Relaxed structures from a DFT study of Cu substituting for Ru at the coincidence interface of RuAl(110) with Si-terminated 3C-SiC(111)

They can include metastable forms and reference structures, such as a clean host or a free molecule. Learned potentials proposed many of the starting structures, and made any amorphous part.

A periodic cell (Al78C80CuRu77Si80), relaxed in r2SCAN with the first 66 atoms held:
316
Lattice="-8.9482 8.4365 0 -5.9655 -12.6547 0 -0.5415 -0.1772 22.9711" pbc="T T T"
Si -8.289 -10.577 20.204
Si -5.266 -9.76 20.234
Si -10.53 -8.459 20.198
Si -4.512 -6.818 20.2
Si -12.781 -6.377 20.186
Si -9.772 -5.571 20.23
Si -6.78 -4.674 20.187
Si -14.988 -4.277 20.176
Si -3.815 -3.89 20.176
Si -11.979 -3.455 20.225
Si -9.026 -2.583 20.207
Si -6.049 -1.75 20.206
Si -3.044 -0.958 20.249
Si -11.249 -0.465 20.199
Si -8.294 0.38 20.213
Si -5.274 1.254 20.211
Si -10.504 2.497 20.154
Si -7.533 3.328 20.23
Si -9.776 5.386 20.202
Si -7.515 -7.658 20.253
C -7.003 -9.369 20.807
C -9.242 -7.257 20.842
C -3.278 -5.556 20.793
C -11.516 -5.171 20.834
C -8.513 -4.281 20.769
C -5.529 -3.414 20.829
C -2.553 -2.675 20.818
C -10.742 -2.168 20.755
C -12.961 -0.067 20.777
C -10.011 0.809 20.804
C -7.011 1.589 20.839
C -9.258 3.713 20.79
C -6.299 4.602 20.774
C -8.579 6.693 20.828
C -6.235 -6.356 20.936
C -13.73 -3.068 20.883
C -7.768 -1.312 20.882
C -4.812 -0.457 20.858
C -1.851 0.372 20.894
C -4.04 2.533 20.858
Ru -6.372 -0.106 22.499
Ru -6.388 -4.475 22.636
Ru -15.377 -4.432 22.608
Ru -3.488 -0.151 22.619
Ru -9.481 -8.559 22.699
Ru -6.478 -8.618 22.744
Ru -3.326 -4.41 22.695
Ru -9.369 -4.341 22.678
Ru -9.439 -0.077 22.74
Al -11.008 1.851 22.734
Al -10.937 -6.439 22.801
Ru -12.351 -4.352 22.76
Al -4.968 -2.362 22.795
Al -2.024 -2.256 22.817
Al -10.909 -2.214 22.808
Al -7.884 -2.237 22.832
Al -7.847 1.945 22.787
Ru -6.439 4.141 22.818
Al -7.944 6.161 22.79
Al -7.885 -10.7 22.891
Al -7.975 -6.51 22.857
Al -4.991 -6.472 22.894
Al -13.923 -2.303 22.874
Ru -12.575 -0.149 22.872
Al -4.851 2.02 22.853
Ru -9.382 3.953 22.886
Al -7.367 -4.181 1.835
Al -4.393 -4.2 1.84
Ru -5.88 -2.08 1.836
Ru -8.901 2.184 1.82
Ru -8.884 6.322 1.836
Ru -5.903 -10.542 1.911
Al -10.323 -8.409 1.91
Al -7.414 -8.405 1.865
Ru -11.858 -6.306 1.902
Ru -8.898 -6.267 1.891
Ru -5.918 -6.297 1.933
Al -13.358 -4.202 1.902
Al -10.405 -4.169 1.912
Ru -11.874 -2.058 1.891
Ru -8.869 -2.083 1.861
Ru -2.933 -2.06 1.865
Al -10.339 0.022 1.895
Al -7.372 0.031 1.86
Al -4.423 0.023 1.852
Al -1.39 0.003 1.879
Ru -11.867 2.11 1.906
Ru -5.878 2.131 1.853
Ru -2.894 2.1 1.907
Al -4.478 -8.415 1.986
Al -7.347 4.249 1.993
Al -10.454 4.258 1.955
Al -7.369 -10.533 4.038
Ru -8.864 -8.419 3.993
Ru -5.923 -8.417 4.026
Al -10.374 -6.302 4.013
Al -7.396 -6.291 4.015
Al -4.413 -6.302 4.04
Ru -14.845 -4.206 3.999
Ru -11.881 -4.194 4.002
Ru -8.877 -4.18 3.971
Ru -5.89 -4.178 3.968
Ru -2.945 -4.19 4.006
Al -13.361 -2.079 4.038
Al -10.385 -2.074 3.996
Al -7.38 -2.071 3.992
Al -4.402 -2.073 4.011
Al -1.423 -2.093 4.003
Ru -11.865 0.038 4.018
Ru -8.892 0.042 3.955
Ru -5.896 0.026 3.963
Ru -2.893 0.016 3.97
Al -10.373 2.145 4.015
Al -7.409 2.136 3.982
Al -4.406 2.124 4.012
Ru -8.9 4.243 4.002
Ru -5.88 4.232 4.008
Al -7.405 6.339 3.996
Al -7.429 0.026 6.02
Al -4.365 0.019 6.023
Al -10.371 -8.421 6.082
Al -7.378 -8.423 6.116
Al -4.415 -8.401 6.123
Ru -11.888 -6.295 6.104
Ru -8.866 -6.299 6.107
Al -13.375 -4.183 6.114
Al -10.373 -4.186 6.06
Al -7.388 -4.172 6.057
Al -4.41 -4.186 6.114
Ru -11.867 -2.063 6.149
Ru -8.902 -2.068 6.091
Ru -2.899 -2.09 6.15
Ru -5.887 -2.049 6.144
Al -10.373 0.045 6.103
Al -1.425 0.014 6.12
Ru -5.919 2.092 6.119
Ru -2.906 2.109 6.116
Ru -8.893 2.152 6.136
Al -10.384 4.246 6.118
Al -7.399 4.235 6.074
Ru -8.884 6.345 6.148
Ru -5.893 -10.524 6.17
Ru -5.907 -6.299 6.152
Ru -11.866 2.154 6.154
Ru -8.899 -4.208 8.145
Al -7.448 -2.122 8.126
Cu -5.864 0.01 8.122
Al -4.41 2.177 8.114
Al -7.405 -10.541 8.248
Ru -8.87 -8.409 8.169
Al -10.365 -6.31 8.152
Ru -11.846 -4.183 8.174
Ru -5.931 -4.227 8.195
Al -4.348 -2.166 8.233
Al -10.378 -2.038 8.241
Ru -11.867 0.1 8.25
Ru -8.829 0.063 8.189
Al -7.41 2.188 8.237
Ru -8.874 4.29 8.239
Ru -5.931 4.263 8.162
Ru -5.893 -8.376 8.262
Al -7.411 -6.315 8.287
Al -4.422 -6.29 8.299
Ru -14.868 -4.223 8.251
Ru -2.898 -4.205 8.282
Al -13.325 -2.062 8.285
Al -1.432 -2.082 8.336
Ru -2.992 -0.026 8.25
Al -10.345 2.153 8.314
Al -7.396 6.388 8.289
Al -10.413 -8.43 10.112
Al -7.44 -8.495 10.201
Al -7.49 -4.172 10.19
Al -4.537 -4.186 10.172
Al -13.248 -4.11 10.189
Al -10.306 -4.069 10.202
Ru -5.959 -2.032 10.187
Al -10.379 0.087 10.226
Al -7.3 0.06 10.193
Al -10.254 4.219 10.233
Al -7.349 4.276 10.212
Al -4.418 -8.43 10.287
Ru -8.829 -2.036 10.296
Al -4.413 -0.107 10.328
Al -1.496 0.056 10.255
Ru -5.756 2.05 10.278
Ru -2.996 2.112 10.34
Ru -5.882 -10.536 10.37
Ru -11.804 -6.295 10.353
Ru -9.057 -6.289 10.371
Ru -11.807 -2.043 10.458
Ru -8.768 2.091 10.526
Ru -11.969 2.233 10.652
Ru -6.085 -6.287 10.834
Ru -2.897 -2.288 10.841
Ru -8.824 6.549 10.78
Si -6.066 -1.678 12.541
Si -10.398 2.404 12.53
Si -8.294 -10.541 12.599
Si -5.361 -9.773 12.588
Si -4.506 -6.832 12.612
Si -12.735 -6.387 12.554
Si -9.75 -5.512 12.58
Si -15.008 -4.198 12.623
Si -12 -3.299 12.617
Si -9.045 -2.546 12.621
Si -11.318 -0.588 12.634
Si -5.359 1.332 12.609
Si -7.619 3.246 12.61
Si -10.559 -8.487 12.671
Si -7.587 -7.583 12.66
Si -6.786 -4.639 12.684
Si -3.85 -3.79 12.651
Si -3.117 -0.778 12.707
Si -8.337 0.476 12.652
Si -9.81 5.432 12.666
C -3.276 -5.514 13.135
C -6.281 -6.358 13.209
C -11.511 -5.065 13.197
C -2.588 -2.524 13.212
C -6.347 4.57 13.244
C -8.524 6.716 13.172
C -7.069 -9.28 13.289
C -9.311 -7.207 13.296
C -8.523 -4.244 13.285
C -5.554 -3.377 13.285
C -13.752 -2.992 13.309
C -7.788 -1.258 13.251
C -4.847 -0.392 13.271
C -13.04 -0.079 13.276
C -1.82 0.42 13.292
C -10.078 0.739 13.305
C -4.065 2.51 13.332
C -9.32 3.759 13.299
C -10.732 -2.175 13.405
C -7.063 1.649 13.376
Si -3.298 -5.543 15.107
Si -11.519 -5.095 15.123
Si -6.318 4.587 15.147
Si -8.539 6.703 15.132
Si -7.06 -9.301 15.174
Si -9.291 -7.21 15.184
Si -6.286 -6.373 15.158
Si -8.534 -4.249 15.169
Si -5.559 -3.396 15.163
Si -13.761 -2.99 15.177
Si -2.597 -2.551 15.162
Si -10.761 -2.159 15.23
Si -7.794 -1.282 15.155
Si -4.83 -0.421 15.163
Si -13.023 -0.061 15.162
Si -1.828 0.405 15.178
Si -10.044 0.774 15.175
Si -7.052 1.654 15.212
Si -4.062 2.505 15.201
Si -9.302 3.751 15.167
C -5.035 -5.109 15.736
C -11.043 4.182 15.75
C -6.547 -10.997 15.8
C -8.778 -8.89 15.829
C -5.798 -8.057 15.796
C -11.036 -6.789 15.768
C -8.021 -5.951 15.78
C -13.265 -4.697 15.762
C -10.268 -3.863 15.819
C -7.284 -2.985 15.79
C -4.314 -2.128 15.779
C -12.511 -1.741 15.814
C -1.328 -1.311 15.76
C -9.514 -0.893 15.826
C -6.547 -0.037 15.825
C -3.558 0.805 15.815
C -11.779 1.215 15.768
C -8.803 2.061 15.798
C -5.801 2.918 15.817
C -8.05 5.015 15.77
Si -6.545 -10.999 17.686
Si -8.778 -8.888 17.711
Si -5.79 -8.066 17.699
Si -11.03 -6.794 17.672
Si -8.024 -5.959 17.688
Si -5.041 -5.117 17.652
Si -13.259 -4.692 17.666
Si -10.269 -3.856 17.705
Si -7.285 -2.992 17.68
Si -4.311 -2.148 17.681
Si -12.503 -1.739 17.696
Si -1.329 -1.322 17.679
Si -9.518 -0.887 17.694
Si -6.544 -0.035 17.704
Si -3.559 0.803 17.702
Si -11.768 1.209 17.665
Si -8.784 2.056 17.681
Si -5.796 2.922 17.692
Si -11.033 4.169 17.659
Si -8.043 5.004 17.675
C -8.276 -10.595 18.323
C -5.285 -9.768 18.322
C -10.515 -8.472 18.302
C -7.51 -7.633 18.34
C -4.548 -6.797 18.301
C -12.774 -6.38 18.292
C -9.767 -5.553 18.319
C -6.769 -4.695 18.287
C -15.004 -4.266 18.291
C -3.814 -3.847 18.275
C -12.015 -3.444 18.313
C -9.006 -2.583 18.313
C -6.036 -1.731 18.319
C -3.063 -0.898 18.334
C -11.252 -0.472 18.291
C -8.275 0.37 18.322
C -5.285 1.231 18.325
C -10.523 2.475 18.271
C -7.532 3.31 18.311
C -9.778 5.422 18.288

A periodic cell (Al78C80CuRu77Si80), relaxed in r2SCAN with the first 66 atoms held:
316
Lattice="-8.9482 8.4365 0 -5.9655 -12.6547 0 -0.5415 -0.1772 22.9711" pbc="T T T"
Si -8.289 -10.577 20.204
Si -5.266 -9.76 20.234
Si -10.53 -8.459 20.198
Si -4.512 -6.818 20.2
Si -12.781 -6.377 20.186
Si -9.772 -5.571 20.23
Si -6.78 -4.674 20.187
Si -14.988 -4.277 20.176
Si -3.815 -3.89 20.176
Si -11.979 -3.455 20.225
Si -9.026 -2.583 20.207
Si -6.049 -1.75 20.206
Si -3.044 -0.958 20.249
Si -11.249 -0.465 20.199
Si -8.294 0.38 20.213
Si -5.274 1.254 20.211
Si -10.504 2.497 20.154
Si -7.533 3.328 20.23
Si -9.776 5.386 20.202
Si -7.515 -7.658 20.253
C -7.003 -9.369 20.807
C -9.242 -7.257 20.842
C -3.278 -5.556 20.793
C -11.516 -5.171 20.834
C -8.513 -4.281 20.769
C -5.529 -3.414 20.829
C -2.553 -2.675 20.818
C -10.742 -2.168 20.755
C -12.961 -0.067 20.777
C -10.011 0.809 20.804
C -7.011 1.589 20.839
C -9.258 3.713 20.79
C -6.299 4.602 20.774
C -8.579 6.693 20.828
C -6.235 -6.356 20.936
C -13.73 -3.068 20.883
C -7.768 -1.312 20.882
C -4.812 -0.457 20.858
C -1.851 0.372 20.894
C -4.04 2.533 20.858
Ru -6.372 -0.106 22.499
Ru -6.388 -4.475 22.636
Ru -15.377 -4.432 22.608
Ru -3.488 -0.151 22.619
Ru -9.481 -8.559 22.699
Ru -6.478 -8.618 22.744
Ru -3.326 -4.41 22.695
Ru -9.369 -4.341 22.678
Ru -9.439 -0.077 22.74
Al -11.008 1.851 22.734
Al -10.937 -6.439 22.801
Ru -12.351 -4.352 22.76
Al -4.968 -2.362 22.795
Al -2.024 -2.256 22.817
Al -10.909 -2.214 22.808
Al -7.884 -2.237 22.832
Al -7.847 1.945 22.787
Ru -6.439 4.141 22.818
Al -7.944 6.161 22.79
Al -7.885 -10.7 22.891
Al -7.975 -6.51 22.857
Al -4.991 -6.472 22.894
Al -13.923 -2.303 22.874
Ru -12.575 -0.149 22.872
Al -4.851 2.02 22.853
Ru -9.382 3.953 22.886
Al -7.365 -4.176 1.831
Al -4.383 -4.196 1.837
Ru -5.875 -2.077 1.835
Ru -8.895 2.187 1.824
Ru -8.882 6.332 1.834
Ru -5.901 -10.538 1.912
Al -10.315 -8.403 1.907
Al -7.41 -8.402 1.864
Ru -11.855 -6.295 1.895
Ru -8.894 -6.262 1.888
Ru -5.913 -6.295 1.928
Al -13.356 -4.195 1.899
Al -10.398 -4.161 1.911
Ru -11.87 -2.05 1.888
Ru -8.865 -2.077 1.858
Ru -2.928 -2.054 1.864
Al -10.325 0.028 1.908
Al -7.369 0.036 1.86
Al -4.415 0.027 1.853
Al -1.394 0.009 1.89
Ru -11.86 2.112 1.901
Ru -5.873 2.136 1.856
Ru -2.891 2.106 1.907
Al -4.474 -8.411 1.987
Al -10.446 4.263 1.955
Al -7.347 4.257 1.989
Al -7.364 -10.525 4.04
Ru -8.854 -8.409 3.99
Ru -5.917 -8.407 4.026
Al -10.363 -6.287 4.005
Al -7.392 -6.281 4.008
Al -4.392 -6.294 4.028
Ru -14.836 -4.193 3.998
Ru -11.874 -4.18 3.996
Ru -8.866 -4.164 3.967
Ru -5.878 -4.171 3.958
Ru -2.931 -4.178 4.005
Al -13.352 -2.066 4.038
Al -10.374 -2.06 3.992
Al -7.372 -2.061 3.979
Al -4.387 -2.063 4.001
Al -1.414 -2.077 4.001
Ru -11.854 0.048 4.019
Ru -5.887 0.039 3.961
Ru -2.897 0.03 3.993
Ru -8.866 0.052 3.98
Al -4.392 2.14 4.009
Al -10.358 2.152 4.012
Al -7.401 2.151 3.981
Ru -5.872 4.25 3.997
Ru -8.89 4.254 4.005
Al -7.403 6.353 3.987
Al -10.362 -4.172 6.047
Al -7.374 -4.169 6.049
Al -10.358 -8.392 6.077
Al -7.373 -8.4 6.122
Al -4.403 -8.388 6.124
Ru -11.888 -6.276 6.085
Ru -8.859 -6.281 6.097
Ru -5.88 -6.287 6.124
Al -13.362 -4.162 6.111
Al -4.387 -4.175 6.106
Ru -5.874 -2.071 6.095
Ru -2.879 -2.073 6.149
Ru -11.851 -2.046 6.142
Ru -8.883 -2.049 6.083
Al -7.377 0.048 6.078
Al -4.384 0.035 6.07
Al -1.402 0.037 6.119
Al -10.361 0.059 6.107
Ru -2.892 2.136 6.124
Ru -11.845 2.169 6.149
Ru -8.877 2.169 6.145
Ru -5.904 2.15 6.087
Al -10.366 4.262 6.122
Al -7.383 4.257 6.08
Ru -5.88 -10.504 6.173
Ru -8.868 6.362 6.152
Al -10.379 -6.27 8.103
Ru -8.881 -4.175 8.143
Al -7.39 -2.052 8.124
Al -4.418 2.157 8.117
Ru -8.878 -8.361 8.197
Al -7.376 -6.289 8.209
Ru -11.819 -4.156 8.168
Ru -5.91 -4.215 8.181
Al -4.374 -2.103 8.222
Al -10.368 -2.006 8.241
Ru -5.847 0.032 8.152
Ru -2.908 -0.005 8.245
Ru -8.861 0.082 8.204
Al -7.349 2.164 8.245
Ru -8.84 4.294 8.245
Ru -5.898 4.291 8.173
Al -7.389 -10.517 8.254
Ru -5.895 -8.351 8.27
Al -4.401 -6.271 8.273
Ru -14.836 -4.207 8.253
Ru -2.885 -4.169 8.277
Al -1.396 -2.073 8.341
Al -13.309 -2.04 8.279
Ru -11.864 0.119 8.253
Al -10.342 2.179 8.313
Al -7.352 6.406 8.3
Al -10.374 -8.37 10.139
Al -4.504 -4.168 10.147
Al -7.444 -4.127 10.148
Al -7.412 -8.529 10.219
Cu -8.962 -6.21 10.245
Al -13.211 -4.097 10.19
Al -10.318 -4.021 10.186
Ru -5.95 -2.073 10.245
Al -10.38 0.106 10.236
Al -7.261 0.082 10.185
Al -10.236 4.221 10.226
Al -7.317 4.292 10.216
Al -4.417 -8.416 10.288
Ru -8.813 -2.028 10.303
Al -4.416 -0.097 10.277
Al -1.467 0.064 10.264
Ru -5.71 2.123 10.34
Ru -5.858 -10.539 10.366
Ru -11.67 -6.241 10.396
Ru -2.995 2.131 10.351
Ru -11.802 -2.012 10.466
Ru -8.769 2.102 10.533
Ru -12.007 2.248 10.667
Ru -6.192 -6.306 10.837
Ru -8.744 6.548 10.782
Ru -2.858 -2.29 10.855
Si -10.408 2.399 12.53
Si -8.311 -10.548 12.614
Si -5.373 -9.783 12.592
Si -4.523 -6.84 12.61
Si -12.726 -6.401 12.561
Si -9.842 -5.56 12.556
Si -15.01 -4.205 12.632
Si -3.86 -3.792 12.643
Si -12.015 -3.307 12.633
Si -9.064 -2.554 12.614
Si -6.081 -1.667 12.567
Si -11.332 -0.595 12.634
Si -8.347 0.466 12.649
Si -5.364 1.313 12.63
Si -7.622 3.236 12.614
Si -10.587 -8.538 12.663
Si -7.583 -7.616 12.682
Si -6.813 -4.647 12.664
Si -3.128 -0.784 12.708
Si -9.814 5.429 12.662
C -3.289 -5.518 13.125
C -6.292 -6.364 13.206
C -11.548 -5.069 13.239
C -8.567 -4.28 13.234
C -2.597 -2.531 13.212
C -8.531 6.706 13.175
C -7.075 -9.301 13.309
C -9.324 -7.233 13.256
C -5.573 -3.389 13.274
C -13.762 -2.998 13.319
C -7.808 -1.269 13.26
C -4.852 -0.403 13.289
C -13.054 -0.084 13.278
C -1.828 0.411 13.293
C -10.09 0.733 13.303
C -9.329 3.753 13.297
C -6.358 4.555 13.261
C -10.743 -2.182 13.407
C -7.073 1.634 13.383
C -4.074 2.485 13.363
Si -3.308 -5.549 15.101
Si -11.536 -5.101 15.144
Si -8.557 -4.27 15.144
Si -8.544 6.695 15.135
Si -7.067 -9.313 15.186
Si -9.304 -7.226 15.162
Si -6.298 -6.38 15.157
Si -5.571 -3.406 15.156
Si -13.77 -2.997 15.186
Si -2.603 -2.558 15.158
Si -10.77 -2.165 15.232
Si -7.808 -1.291 15.159
Si -4.836 -0.431 15.175
Si -13.033 -0.066 15.163
Si -1.835 0.396 15.182
Si -10.053 0.768 15.174
Si -7.062 1.644 15.218
Si -4.071 2.49 15.218
Si -9.31 3.745 15.166
Si -6.329 4.576 15.153
C -5.045 -5.117 15.731
C -11.051 4.175 15.746
C -6.555 -11.007 15.808
C -8.788 -8.898 15.83
C -5.807 -8.062 15.797
C -11.042 -6.8 15.769
C -8.036 -5.964 15.766
C -13.277 -4.703 15.775
C -10.277 -3.87 15.82
C -7.302 -3.002 15.772
C -4.323 -2.14 15.777
C -12.519 -1.746 15.816
C -1.335 -1.319 15.761
C -9.525 -0.898 15.828
C -6.556 -0.048 15.829
C -3.564 0.792 15.828
C -11.788 1.211 15.766
C -8.812 2.054 15.8
C -5.811 2.908 15.825
C -8.059 5.008 15.775
Si -5.047 -5.122 17.65
Si -6.55 -11.005 17.692
Si -8.784 -8.891 17.712
Si -5.796 -8.069 17.7
Si -11.033 -6.801 17.672
Si -8.032 -5.964 17.681
Si -13.266 -4.697 17.672
Si -10.272 -3.86 17.705
Si -7.294 -3.001 17.672
Si -4.316 -2.156 17.68
Si -12.508 -1.742 17.698
Si -1.334 -1.327 17.68
Si -9.524 -0.89 17.695
Si -6.549 -0.041 17.707
Si -3.563 0.796 17.709
Si -11.773 1.206 17.664
Si -8.789 2.052 17.682
Si -5.802 2.916 17.697
Si -11.038 4.164 17.657
Si -8.048 5 17.677
C -8.281 -10.598 18.325
C -5.289 -9.772 18.323
C -10.52 -8.478 18.304
C -7.515 -7.636 18.339
C -4.552 -6.801 18.301
C -12.777 -6.384 18.293
C -9.772 -5.557 18.319
C -6.775 -4.701 18.282
C -15.01 -4.271 18.295
C -3.819 -3.853 18.275
C -12.019 -3.447 18.314
C -9.011 -2.587 18.313
C -6.043 -1.739 18.315
C -3.067 -0.906 18.336
C -11.258 -0.475 18.291
C -8.28 0.366 18.323
C -5.29 1.225 18.327
C -10.528 2.472 18.271
C -7.537 3.306 18.313
C -9.783 5.417 18.288
